Relaxed surfaces of Y2Mo3Ge4 (Pnma)

Miller indices refer to the conventional cell with roughly a = 6.8 Å, b = 13.0 Å, c = 7.0 Å. A slab's termination, or an adsorbate's site, needn't be the most stable one. Unless it was free, the lattice is the bulk crystal's, which may come from another functional.

A (101) slab (48 Ge, 36 Mo and 24 Y atoms), relaxed in r2SCAN:
108
Lattice="9.8663 0 0 0 13.1097 0 0 0 29.0833" pbc="T T F"
Ge 5.675 9.832 7.736
Ge 0.409 3.277 7.797
Ge 7.689 3.277 7.933
Y 0.713 7.584 7.938
Y 0.713 12.081 7.938
Y 5.736 1.186 7.979
Y 5.736 5.368 7.979
Mo 2.314 1.734 8.402
Mo 2.314 4.821 8.402
Ge 7.767 7.325 8.412
Ge 7.767 12.339 8.412
Ge 3.492 7.211 8.748
Ge 3.492 12.454 8.748
Mo 8.044 9.832 8.928
Ge 4.175 3.277 9.103
Mo 3.369 9.832 9.053
Mo 8.936 1.672 9.606
Mo 8.936 4.883 9.606
Ge 0.774 9.832 9.637
Mo 5.661 8.207 9.792
Mo 5.661 11.458 9.792
Ge 1.286 0.503 10.305
Ge 1.286 6.052 10.305
Mo 1.55 3.277 10.352
Mo 6.665 3.277 10.472
Ge 6.783 0.592 10.643
Ge 6.783 5.963 10.643
Y 4.01 1.204 11.169
Y 4.01 5.35 11.169
Y 9.011 7.811 11.158
Mo 2.417 8.262 11.195
Mo 2.417 11.402 11.195
Y 9.011 11.854 11.158
Ge 7.116 9.832 11.323
Ge 4.432 9.832 11.42
Ge 9.073 3.277 11.605
Ge 0.827 9.832 12.546
Ge 5.412 3.277 12.833
Mo 7.415 1.673 12.922
Ge 2.76 3.277 12.867
Mo 7.415 4.882 12.922
Y 5.816 7.721 12.9
Y 5.816 11.944 12.9
Y 0.81 1.221 12.992
Y 0.81 5.334 12.992
Ge 3.08 7.167 13.466
Ge 3.08 12.497 13.466
Mo 3.261 9.832 13.728
Mo 8.312 9.832 13.788
Ge 8.502 7.179 13.914
Ge 8.502 12.485 13.914
Ge 9.04 3.277 14.284
Mo 4.153 1.666 14.501
Mo 4.153 4.889 14.501
Mo 0.894 8.221 14.582
Mo 0.894 11.444 14.582
Ge 5.873 9.832 14.8
Ge 6.411 0.624 15.169
Ge 6.411 5.931 15.169
Mo 6.601 3.277 15.296
Mo 1.786 3.277 15.356
Ge 1.967 0.613 15.617
Ge 1.967 5.942 15.617
Y 4.237 7.776 16.092
Y 4.237 11.889 16.092
Y 9.098 1.166 16.184
Y 9.098 5.389 16.184
Mo 7.499 8.228 16.161
Ge 2.287 9.832 16.216
Mo 7.499 11.437 16.161
Ge 9.501 9.832 16.25
Ge 4.22 3.277 16.537
Ge 5.84 9.832 17.478
Ge 0.615 3.277 17.664
Ge 7.797 3.277 17.761
Y 5.902 1.256 17.926
Mo 2.629 1.707 17.888
Mo 2.629 4.847 17.888
Y 5.902 5.299 17.926
Y 1.036 7.759 17.914
Y 1.036 11.905 17.914
Ge 8.13 7.147 18.441
Ge 8.13 12.517 18.441
Mo 8.248 9.832 18.611
Mo 3.497 9.832 18.731
Ge 3.761 7.058 18.779
Ge 3.761 12.607 18.779
Mo 9.252 1.652 19.291
Mo 9.252 4.903 19.291
Ge 4.273 3.277 19.447
Mo 5.977 8.227 19.477
Mo 5.977 11.438 19.477
Mo 1.678 3.277 20.03
Ge 0.871 9.832 19.98
Mo 6.869 3.277 20.155
Ge 1.554 0.656 20.336
Ge 1.554 5.899 20.336
Ge 7.146 0.77 20.671
Ge 7.146 5.784 20.671
Mo 2.733 8.289 20.681
Mo 2.733 11.376 20.681
Y 4.334 1.029 21.146
Y 4.334 5.526 21.146
Y 9.177 7.741 21.105
Ge 7.224 9.832 21.15
Y 9.177 11.923 21.105
Ge 9.238 3.277 21.347
Ge 4.637 9.832 21.287

A (010) slab (16 Ge, 12 Mo and 8 Y atoms), relaxed in r2SCAN:
36
Lattice="6.8958 0 0 0 7.0564 0 0 0 27.1482" pbc="T T F"
Ge 1.021 3.901 7.583
Ge 4.468 6.683 7.583
Y 0.033 1.113 8.065
Y 3.481 2.415 8.065
Mo 5.792 4.729 8.751
Mo 2.344 5.855 8.751
Ge 2.168 1.008 10.187
Ge 5.616 2.52 10.187
Mo 1.144 3.607 10.34
Ge 3.678 4.425 10.292
Ge 0.23 6.159 10.292
Mo 4.592 6.977 10.34
Mo 5.762 4.615 11.895
Mo 2.314 5.97 11.895
Y 0.062 1.226 12.321
Y 3.51 2.302 12.321
Ge 1.19 3.883 12.982
Ge 4.638 6.702 12.982
Ge 2.258 0.355 14.166
Ge 5.706 3.173 14.166
Y 3.386 4.755 14.827
Y 6.834 5.83 14.827
Mo 4.581 1.087 15.253
Mo 1.133 2.442 15.253
Mo 2.304 0.079 16.809
Mo 5.752 3.449 16.809
Ge 6.666 0.897 16.857
Ge 3.218 2.631 16.857
Ge 1.28 4.537 16.961
Ge 4.728 6.048 16.961
Mo 4.552 1.201 18.398
Mo 1.104 2.327 18.398
Y 3.415 4.641 19.084
Y 6.863 5.943 19.084
Ge 2.427 0.373 19.566
Ge 5.875 3.155 19.566

A (011) slab (32 Ge, 24 Mo and 16 Y atoms), relaxed in r2SCAN:
72
Lattice="6.8958 0 0 0 14.8881 0 0 0 26.7679" pbc="T T F"
Ge 2.325 2.022 7.696
Y 0.064 3.87 7.662
Ge 1.123 9.466 7.696
Y 3.384 11.314 7.662
Ge 5.736 6.593 7.799
Ge 4.608 14.037 7.799
Y 3.511 4.635 8.482
Y 6.833 12.079 8.482
Mo 1.095 7.174 8.948
Mo 2.353 14.618 8.948
Mo 4.422 1.482 9.152
Mo 5.922 8.926 9.152
Ge 3.717 7.441 9.309
Ge 6.627 14.885 9.309
Mo 1.078 2.101 10.128
Mo 2.37 9.545 10.128
Ge 5.667 3.453 10.195
Ge 1.193 4.82 10.185
Ge 4.677 10.897 10.195
Ge 2.255 12.264 10.185
Mo 5.764 6.124 10.55
Mo 4.579 13.568 10.55
Ge 3.184 0.773 11.171
Ge 0.264 8.217 11.171
Mo 2.393 6.72 11.574
Mo 1.055 14.164 11.574
Mo 5.763 1.15 11.729
Mo 4.581 8.594 11.729
Y 3.378 3.627 11.881
Y 0.07 11.071 11.881
Ge 1.292 1.675 12.719
Ge 2.156 9.119 12.719
Y 6.835 4.137 12.821
Ge 4.637 6.135 12.846
Y 3.509 11.581 12.821
Ge 5.707 13.579 12.846
Ge 2.259 5.408 13.922
Y 0.061 7.407 13.947
Ge 1.189 12.852 13.922
Y 3.387 14.851 13.947
Ge 4.739 2.425 14.049
Ge 5.604 9.869 14.049
Y 6.826 0.472 14.887
Y 3.518 7.916 14.887
Mo 2.315 2.95 15.039
Mo 1.133 10.394 15.039
Mo 4.503 4.824 15.194
Mo 5.841 12.268 15.194
Ge 6.632 3.327 15.596
Ge 3.712 10.771 15.596
Mo 1.132 5.42 16.217
Mo 2.316 12.864 16.217
Ge 2.219 0.647 16.573
Mo 4.526 1.998 16.639
Ge 5.703 6.723 16.582
Ge 1.229 8.091 16.573
Mo 5.818 9.442 16.639
Ge 4.641 14.167 16.582
Ge 3.179 4.103 17.459
Ge 0.269 11.547 17.459
Mo 0.974 2.618 17.616
Mo 2.474 10.062 17.616
Mo 5.801 4.37 17.82
Mo 4.543 11.814 17.82
Y 3.385 6.909 18.285
Y 0.063 14.353 18.285
Ge 1.16 4.951 18.969
Ge 2.288 12.395 18.969
Y 3.512 0.23 19.106
Ge 5.773 2.078 19.072
Y 6.832 7.674 19.106
Ge 4.571 9.522 19.072

A (231) slab (80 Ge, 60 Mo and 40 Y atoms), relaxed in r2SCAN:
180
Lattice="15.7074 0 0 -3.3126 16.0697 0 0 0 28.3294" pbc="T T F"
Ge 3.402 9.791 8.025
Mo 0.882 14.649 8.226
Ge 12.255 15.267 8.462
Ge 9.635 3.792 8.623
Y 3.564 12.745 8.617
Mo 7.37 13.174 8.573
Ge 8.483 15.43 8.561
Ge 3.246 15.609 8.562
Ge 13.349 2.522 8.694
Y 0.478 2.071 8.835
Y 5.205 4.956 8.848
Ge 8.685 10.856 8.796
Ge 10.186 7.656 8.877
Mo -1.506 13.43 8.927
Ge 6.545 7.455 9.015
Y -1.127 10.072 8.969
Mo 4.366 1.201 9.103
Y 12.041 5.208 9.094
Ge 0.769 12.256 9.056
Y 10.467 13.213 9.074
Mo 5.905 15.341 9.114
Ge -1.095 15.923 9.116
Y 7.406 2.18 9.316
Ge 1.052 8.077 9.32
Mo 10.978 1.731 9.378
Ge -0.736 4.572 9.396
Mo 1.698 5.657 9.376
Y 5.87 10.232 9.396
Mo 3.662 7.725 9.486
Ge 12.597 8.089 9.529
Ge 2.992 3.307 9.626
Mo 8.502 5.897 9.586
Mo 10.876 9.994 9.897
Mo 13.642 0.351 10.165
Mo 2.098 10.278 10.199
Ge 12.711 11.802 10.306
Ge 5.84 13.082 10.415
Mo 8.405 8.649 10.592
Mo 1.005 14.73 10.601
Ge 9.178 0.952 11.106
Ge 3.467 5.622 11.117
Y -1.083 6.744 11.132
Mo 7.708 15.084 11.139
Ge 7.049 4.327 11.214
Ge 5.466 0.997 11.279
Mo 13.677 3.094 11.321
Y -2.722 14.684 11.327
Mo 2.745 1.198 11.401
Ge 2.327 12.557 11.446
Ge -0.023 1.348 11.539
Y 9.936 3.779 11.53
Mo 11.004 7.335 11.531
Ge 4.022 9.269 11.55
Y 8.319 11.867 11.492
Ge 0.094 9.357 11.57
Ge 10.103 14.27 11.744
Y 4.081 14.943 11.691
Ge 11.762 1.46 11.788
Mo 4.736 3.404 11.82
Y 1.082 4.059 11.823
Y 5.825 6.974 11.827
Mo 12.895 9.557 11.839
Y -0.545 12.116 11.863
Mo 2.074 7.648 11.996
Ge 8.67 6.392 12.076
Ge 12.358 5.101 12.188
Ge 10.197 9.687 12.228
Ge 6.493 9.805 12.238
Mo 4.642 11.714 12.262
Mo 11.423 12.035 12.608
Mo 7.299 2.123 12.766
Ge -0.329 14.998 12.843
Ge 6.403 13.571 12.99
Mo 13.684 0.455 13.145
Mo 2.087 10.385 13.104
Ge 12.794 7.421 13.448
Ge 2.867 2.718 13.596
Ge 14.805 2.801 13.635
Mo 4.715 0.77 13.691
Ge 0.703 6.13 13.736
Mo 7.297 4.873 13.837
Y 9.907 0.362 13.899
Mo 12.114 2.981 13.908
Y 8.253 8.462 13.965
Ge 13.345 11.059 13.976
Ge 11.686 14.319 13.971
Y 3.564 5.53 14.077
Mo 4.663 9.081 14.104
Y 1.965 13.605 14.103
Y 1.062 0.673 14.227
Ge 9.311 3.096 14.169
Mo 14.072 5.197 14.226
Ge 9.424 11.182 14.16
Y -0.537 8.748 14.253
Ge 5.39 3.219 14.354
Y 10.482 5.817 14.364
Mo 6.621 11.297 14.421
Y 8.828 13.916 14.43
Ge 3.736 16.028 14.358
Mo 11.438 9.405 14.493
Ge 2.325 8.148 14.593
Mo -1.687 13.508 14.638
Ge 3.93 11.477 14.694
Ge 0.16 11.56 14.733
Ge 5.941 6.857 14.881
Mo 0.94 3.893 15.226
Mo 5.051 13.823 15.184
Ge 12.331 0.707 15.339
Ge 0.043 15.35 15.486
Mo 11.436 12.155 15.563
Mo 7.311 2.243 15.722
Mo 14.093 2.564 16.068
Ge 12.242 4.473 16.091
Ge 8.538 4.592 16.101
Ge 6.377 9.177 16.141
Mo 0.953 6.63 16.334
Ge 10.065 7.886 16.253
Y 3.572 2.162 16.467
Mo 5.84 4.721 16.49
Y 12.91 7.304 16.502
Y 1.946 10.219 16.506
Mo -1.708 10.874 16.509
Ge 6.973 12.818 16.542
Ge 8.632 0.008 16.586
Y 11.341 15.404 16.638
Y 10.416 2.411 16.837
Ge 2.933 4.921 16.76
Ge -0.995 5.009 16.78
Mo 7.731 6.943 16.799
Y 8.799 10.499 16.8
Ge 3.05 12.93 16.79
Ge 0.7 1.721 16.883
Mo 0.282 13.081 16.928
Mo 5.058 11.184 17.008
Y 2.437 15.664 17.002
Ge 11.686 9.951 17.115
Ge -2.439 13.281 17.05
Y 4.11 7.534 17.198
Ge -0.439 8.656 17.212
Ge 9.557 13.326 17.223
Mo 7.714 15.264 17.191
Mo 10.329 5.629 17.737
Mo -1.29 15.618 17.728
Ge 12.895 1.196 17.914
Ge 6.024 2.476 18.023
Mo 0.93 4 18.13
Mo 5.093 13.927 18.165
Mo 7.859 4.284 18.433
Mo 10.232 8.381 18.743
Ge 0.036 10.971 18.703
Ge 6.138 6.189 18.801
Mo -0.634 6.554 18.843
Y 12.865 4.046 18.933
Ge 3.763 9.706 18.934
Ge 1.976 6.201 19.01
Mo 1.329 8.621 18.954
Y 11.329 12.098 19.014
Mo 7.756 12.547 18.952
Y 6.694 9.07 19.236
Mo -1.338 13.077 19.226
Ge 0.81 14.424 19.213
Mo 9.517 15.007 19.215
Y 8.267 1.065 19.256
Ge 2.258 2.022 19.274
Ge 12.19 6.823 19.314
Mo 4.533 0.848 19.403
Y 4.155 4.206 19.361
Ge 10.05 3.422 19.534
Ge 8.549 6.622 19.452
Y 13.53 9.323 19.481
Y 2.549 12.207 19.494
Ge 5.386 11.757 19.635
Y 15.171 1.533 19.712
Ge 9.1 10.486 19.706
Mo 11.365 1.104 19.756
Ge 12.176 14.739 19.767
Ge 6.939 14.918 19.769
Ge 3.168 15.081 19.867
Mo -1.167 15.699 20.103
Ge -0.374 4.487 20.305

A (101) slab (48 Ge, 36 Mo and 24 Y atoms), relaxed in r2SCAN:
108
Lattice="9.8663 0 0 0 13.1097 0 0 0 31.1079" pbc="T T F"
Ge 3.866 3.277 7.853
Y 5.71 1.234 8.926
Ge 0.305 3.277 8.923
Y 5.71 5.32 8.926
Y 0.72 7.582 8.925
Y 0.72 12.082 8.925
Ge 7.675 3.277 9.02
Mo 2.287 1.761 9.271
Mo 2.287 4.794 9.271
Ge 7.769 7.322 9.426
Ge 7.769 12.343 9.426
Ge 3.514 7.237 9.705
Ge 3.514 12.428 9.705
Mo 7.955 9.832 10.033
Mo 3.29 9.832 10.19
Ge 4.153 3.277 10.349
Mo 8.964 1.632 10.644
Mo 8.964 4.923 10.644
Ge 0.71 9.832 10.617
Mo 5.704 8.323 10.747
Mo 5.704 11.342 10.747
Ge 1.339 0.511 11.268
Mo 1.588 3.277 11.344
Ge 1.339 6.044 11.268
Mo 6.615 3.277 11.491
Ge 6.757 0.58 11.621
Ge 6.757 5.975 11.621
Y 4.02 1.161 12.216
Y 4.02 5.394 12.216
Y 9.026 7.801 12.165
Mo 2.401 8.275 12.169
Mo 2.401 11.389 12.169
Y 9.026 11.864 12.165
Ge 7.138 9.832 12.403
Ge 4.464 9.832 12.461
Ge 9.064 3.277 12.59
Ge 0.832 9.832 13.576
Mo 7.435 1.656 13.903
Ge 2.757 3.277 13.893
Ge 5.429 3.277 13.861
Mo 7.435 4.899 13.903
Y 5.82 7.721 13.941
Y 5.82 11.943 13.941
Y 0.814 1.209 13.972
Y 0.814 5.346 13.972
Ge 3.077 7.188 14.485
Ge 3.077 12.476 14.485
Mo 3.279 9.832 14.741
Mo 8.296 9.832 14.799
Ge 8.502 7.189 14.928
Ge 8.502 12.476 14.928
Ge 9.05 3.277 15.271
Mo 4.159 1.659 15.498
Mo 4.159 4.896 15.498
Mo 0.888 8.214 15.61
Mo 0.888 11.451 15.61
Ge 5.863 9.832 15.836
Ge 6.411 0.634 16.18
Ge 6.411 5.921 16.18
Mo 6.617 3.277 16.309
Mo 1.768 3.277 16.367
Ge 1.969 0.633 16.623
Ge 1.969 5.922 16.623
Y 4.233 7.764 17.136
Y 4.233 11.9 17.136
Y 9.093 1.167 17.167
Y 9.093 5.388 17.167
Mo 7.478 8.211 17.204
Ge 2.289 9.832 17.215
Ge 9.484 9.832 17.247
Mo 7.478 11.454 17.204
Ge 4.215 3.277 17.532
Ge 5.849 9.832 18.518
Ge 0.583 3.277 18.647
Ge 7.775 3.277 18.705
Y 5.887 1.246 18.943
Mo 2.646 1.721 18.939
Mo 2.646 4.834 18.939
Y 5.887 5.309 18.943
Y 1.026 7.716 18.892
Y 1.026 11.949 18.892
Ge 8.156 7.134 19.487
Ge 8.156 12.53 19.487
Mo 8.298 9.832 19.617
Ge 3.708 7.066 19.839
Mo 3.459 9.832 19.763
Ge 3.708 12.598 19.839
Mo 9.209 1.768 20.361
Mo 9.209 4.787 20.361
Ge 4.337 3.277 20.491
Mo 5.949 8.187 20.464
Mo 5.949 11.477 20.464
Ge 0.893 9.832 20.759
Mo 1.757 3.277 20.918
Mo 6.958 3.277 21.075
Ge 1.533 0.682 21.403
Ge 1.533 5.873 21.403
Ge 7.144 0.767 21.682
Ge 7.144 5.788 21.682
Mo 2.759 8.315 21.837
Mo 2.759 11.349 21.837
Ge 7.238 9.832 22.088
Y 4.327 1.028 22.182
Y 4.327 5.527 22.182
Y 9.203 7.789 22.182
Ge 4.741 9.832 22.185
Y 9.203 11.875 22.182
Ge 1.18 9.832 23.255

A (112) slab (64 Ge, 48 Mo and 32 Y atoms), relaxed in r2SCAN:
144
Lattice="14.8127 0 0 -6.4205 14.0989 0 0 0 29.0103" pbc="T T F"
Ge 3.33 6.015 7.843
Y 4.646 8.541 7.805
Ge 5.2 11.497 8.316
Ge 4.409 3.788 8.483
Ge 8.812 10.271 8.51
Ge 12.813 0.928 8.902
Mo 7.496 12.562 8.984
Ge 6.984 7.645 9.144
Ge 0.034 6.206 9.225
Y -0.351 9.022 9.213
Mo 3.457 1.569 9.264
Ge -4.909 13.734 9.405
Mo 2.028 4.574 9.536
Y 8.354 5.177 9.614
Y -2.366 12.292 9.696
Mo 6.234 2.73 9.926
Y -1.242 3.576 9.868
Mo 2.373 7.341 9.905
Mo 6.689 10.125 10.025
Ge 1.229 2.196 10.133
Mo 4.864 5.839 10.117
Ge -3.306 9.59 10.069
Y 3.073 10.703 10.054
Mo 9.161 8.434 10.303
Mo 5.305 13.118 10.356
Y -2.648 6.812 10.595
Ge 4.733 8.413 10.641
Y 1.622 14.06 10.557
Mo 9.571 11.44 10.715
Ge 0.262 11.455 10.743
Ge 5.231 0.589 10.775
Mo 14.325 0.483 11.135
Ge 11.854 1.612 11.179
Ge 8.592 2.736 11.156
Mo 3.964 3.108 11.196
Ge 1.205 8.989 11.577
Ge 7.252 12.164 11.552
Ge 6.394 4.481 11.677
Ge 2.851 5.458 11.689
Ge 9.704 6.316 11.819
Mo 10.785 3.92 11.944
Mo 0.405 6.535 11.892
Y 2.637 0.29 12.148
Y 6.934 7.259 12.199
Ge 8.101 9.775 12.228
Ge 3.611 12.729 12.212
Mo -1.161 9.805 12.283
Ge -3.184 11.539 12.382
Ge -1.613 4.818 12.475
Mo 3.237 7.848 12.671
Y 1.015 3.449 12.756
Y 5.25 10.431 12.769
Mo -0.847 12.736 12.762
Mo 9.93 1.249 12.873
Y 6.341 1.947 13.144
Y 10.594 8.891 13.075
Mo 1.62 11.109 13.053
Mo 5.986 13.771 13.154
Ge -1.646 7.495 13.312
Mo 8.4 4.501 13.377
Ge 0.039 0.797 13.597
Mo 12.795 2.478 13.581
Ge 1.483 13.72 13.552
Ge 3.519 2.556 13.825
Y 9.034 12.112 13.807
Y 4.718 5.122 13.869
Mo 11.199 5.762 14.026
Ge 1.883 5.987 14.026
Mo 0.739 8.409 14.146
Ge 8.855 6.862 14.447
Ge 5.311 7.991 14.413
Ge 4.387 0.201 14.54
Ge 10.425 3.33 14.47
Ge 3.081 9.64 14.598
Ge -0.463 10.769 14.563
Mo 7.653 9.222 14.864
Ge 6.509 11.644 14.984
Mo -2.807 11.869 14.985
Y 3.674 12.509 15.142
Ge 11.293 0.976 15.185
Y -0.642 5.518 15.203
Mo 2.017 1.054 15.429
Ge -0.039 2.735 15.414
Ge 6.909 3.911 15.458
Mo -0.007 13.13 15.633
Ge 10.038 10.136 15.698
Y 8.472 1.585 15.866
Mo 2.406 3.859 15.856
Y -2.202 8.74 15.935
Mo 6.773 6.522 15.958
Mo 4.882 2.282 16.137
Mo 9.239 4.894 16.248
Y 3.143 7.2 16.241
Y 13.797 0.083 16.254
Mo 5.155 9.783 16.339
Ge -4.808 12.813 16.535
Ge 11.576 6.091 16.629
Mo 9.553 7.825 16.727
Ge 4.781 4.901 16.799
Ge 0.291 7.856 16.783
Y 1.458 10.371 16.811
Y 12.175 3.242 16.863
Mo 7.987 11.095 17.119
Mo -2.393 13.711 17.066
Ge -1.311 11.314 17.191
Ge 5.542 12.172 17.321
Ge 1.998 13.149 17.333
Ge 7.188 8.641 17.433
Ge 1.14 5.466 17.459
Mo 10.849 0.423 17.815
Ge 2.959 1.92 17.831
Ge 6.22 0.796 17.854
Mo 0.488 3.049 17.875
Ge 9.582 2.943 18.235
Mo -1.179 6.19 18.295
Ge 8.13 6.175 18.268
Ge 3.659 9.218 18.369
Y -3.773 10.819 18.415
Y 6.77 3.57 18.453
Mo 3.087 4.513 18.654
Mo -0.769 9.197 18.707
Ge 13.583 1.336 18.877
Ge -3.114 8.041 18.941
Mo 3.528 11.792 18.893
Y 5.319 6.927 18.956
Mo 1.703 7.506 18.985
Mo 8.578 0.801 19.084
Mo 6.019 10.29 19.105
Y -5.179 14.054 19.142
Y 10.758 5.338 19.314
Y 0.038 12.454 19.397
Mo 6.364 13.057 19.475
Ge -1.511 3.897 19.605
Mo 11.356 1.963 19.747
Y 8.744 8.609 19.797
Ge 8.358 11.425 19.785
Ge 1.409 9.986 19.867
Mo 0.897 5.069 20.027
Ge 1.999 2.603 20.108
Ge -0.42 7.36 20.5
Ge 3.983 13.842 20.527
Ge 3.193 6.134 20.695
Y 3.746 9.089 21.205
Ge 5.062 11.615 21.167

A (241) slab (80 Ge, 60 Mo and 40 Y atoms), relaxed in r2SCAN:
180
Lattice="15.7074 0 0 6.0548 18.0392 0 0 0 26.4748" pbc="T T F"
Ge 10.4 13.877 7.748
Y 8.317 11.364 7.762
Ge 3.771 8.955 7.922
Ge 15.885 8.784 8.107
Ge 3.29 4.97 8.211
Y 14.994 11.591 8.171
Y 14.576 6.219 8.281
Ge 10.442 9.386 8.258
Ge 6.997 3.674 8.459
Y 5.684 6.427 8.494
Ge 6.343 9.327 8.475
Mo 19.645 17.856 8.51
Ge 15.525 14.521 8.575
Ge 15.966 0.784 8.688
Y 9.87 3.28 8.659
Mo 11.124 6.987 8.721
Mo 12.948 8.889 8.666
Mo 4.735 11.235 8.727
Ge 5.394 0.491 8.802
Ge 9.194 0.456 8.758
Ge 8.633 5.812 8.847
Ge 6.363 13.147 8.803
Mo 17.879 7.21 8.866
Mo 10.353 16.2 8.95
Mo 13.715 2.424 9.026
Mo 11.425 11.67 9.009
Y 16.771 3.488 9.123
Mo 4.617 2.996 9.245
Y 6.603 16.051 9.217
Mo 2.84 0.594 9.3
Ge 11.559 1.047 9.275
Ge 12.379 4.617 9.254
Mo 17.025 16.528 9.315
Y 13.501 16.466 9.494
Mo 17.721 9.984 9.589
Ge 19.445 15.608 9.68
Ge 11.787 14.101 9.771
Y 17.755 13.255 9.857
Mo 7.262 1.738 10.241
Y 8.301 8.209 10.276
Ge 13.384 10.788 10.38
Ge 9.457 10.861 10.38
Y 8.853 13.652 10.357
Ge 12.842 7.073 10.507
Mo 4.687 8.803 10.559
Mo 6.549 11.091 10.604
Ge 16.401 5.86 10.69
Mo 14.027 13.315 10.72
Mo 13.652 0.124 10.868
Ge 8.936 16.576 10.891
Mo 7.344 4.6 10.958
Y 15.187 8.556 10.974
Mo 11.442 9.217 11.022
Ge 3.836 11.237 10.985
Ge 15.869 11.424 10.954
Mo 5.085 13.642 11.034
Ge 2.823 2.47 11.08
Y 3.585 5.331 11.092
Ge 15.755 15.201 11.133
Ge 14.84 2.516 11.195
Mo 12.121 2.733 11.305
Y 10.436 5.633 11.34
Ge 18.047 7.991 11.29
Mo 4.687 0.554 11.374
Ge 9.333 2.9 11.449
Mo 14.1 4.977 11.415
Ge 6.032 6.71 11.543
Y 9.915 0.146 11.661
Ge 5.401 3.065 11.684
Mo 11.461 12.088 11.722
Y 1.048 0.488 11.942
Ge 21.059 16.095 11.998
Ge 13.11 17.839 12.092
Y 11.346 15.453 12.24
Mo 16.651 3.868 12.535
Ge 6.461 9.194 12.47
Ge 7.016 12.877 12.524
Y 18.199 15.769 12.514
Ge 18.783 13.03 12.667
Ge 10.056 7.963 12.942
Y 17.594 10.31 12.878
Mo 14.031 10.965 12.928
Mo 15.983 13.174 12.92
Mo 7.678 15.387 12.867
Ge 12.331 0.691 13.065
Y 8.842 10.629 13.084
Ge 13.3 13.424 13.145
Mo 7.333 2.24 13.151
Mo 16.672 6.713 13.228
Mo 5.091 11.326 13.247
Ge 9.55 13.498 13.216
Ge 12.212 4.541 13.259
Ge 8.462 4.616 13.33
Mo 14.429 15.8 13.324
Y 12.92 7.41 13.391
Ge 9.431 17.348 13.409
Mo 7.731 7.074 13.547
Ge 11.706 10.076 13.533
Mo 14.084 2.652 13.607
Mo 5.779 4.866 13.555
Y 4.168 7.729 13.597
Ge 2.979 5.009 13.808
Mo 5.112 14.171 13.94
Y 3.563 2.27 13.961
Ge 14.746 5.162 13.951
Ge 15.301 8.845 14.004
Y 10.416 2.586 14.235
Ge 8.653 0.201 14.382
Ge 0.704 1.945 14.476
Y 20.714 17.551 14.533
Mo 10.301 5.952 14.753
Ge 16.362 14.974 14.791
Y 11.847 17.893 14.814
Ge 15.73 11.33 14.932
Ge 12.429 15.139 15.026
Y 11.326 12.406 15.135
Mo 7.662 13.062 15.06
Mo 17.075 17.485 15.101
Ge 3.715 10.049 15.185
Mo 9.641 15.306 15.17
Ge 6.007 2.838 15.342
Ge 6.922 15.523 15.28
Mo 16.677 4.397 15.441
Y 18.177 12.708 15.383
Ge 18.939 15.569 15.394
Ge 5.893 6.615 15.521
Ge 17.926 6.802 15.49
Mo 10.321 8.822 15.453
Y 6.576 9.483 15.501
Mo 14.418 13.44 15.517
Ge 12.826 1.463 15.584
Mo 8.11 17.915 15.606
Mo 7.735 4.725 15.755
Ge 5.361 12.179 15.784
Mo 15.213 6.948 15.871
Mo 17.075 9.236 15.916
Ge 8.921 10.966 15.967
Y 12.91 4.387 16.118
Ge 12.305 7.178 16.095
Ge 8.378 7.251 16.095
Y 13.461 9.83 16.198
Mo 14.501 16.301 16.234
Y 4.007 4.784 16.618
Ge 9.976 3.938 16.704
Ge 2.318 2.431 16.795
Mo 4.041 8.056 16.886
Y 8.261 1.574 16.981
Mo 4.737 1.512 17.16
Ge 9.383 13.423 17.221
Mo 17.145 15.043 17.23
Ge 10.203 16.992 17.199
Mo 18.922 17.445 17.175
Y 15.159 1.988 17.258
Y 4.991 14.551 17.351
Mo 8.047 15.615 17.449
Mo 11.409 1.84 17.525
Mo 10.337 6.37 17.466
Mo 3.883 10.829 17.609
Ge 13.129 12.227 17.628
Ge 15.399 4.892 17.672
Mo 17.028 6.805 17.748
Ge 16.368 17.548 17.673
Ge 12.568 17.583 17.717
Mo 8.814 9.15 17.809
Mo 10.638 11.052 17.754
Y 11.892 14.759 17.816
Ge 5.796 17.255 17.787
Ge 6.238 3.518 17.899
Mo 2.117 0.183 17.965
Ge 15.419 8.712 18
Y 16.078 11.612 17.98
Ge 14.765 14.365 18.016
Ge 11.32 8.654 18.217
Y 7.186 11.82 18.193
Y 6.768 6.448 18.304
Ge 18.473 13.069 18.264
Ge 5.877 9.256 18.367
Ge 17.991 9.084 18.552
Ge 11.362 4.162 18.726
Y 13.445 6.676 18.713
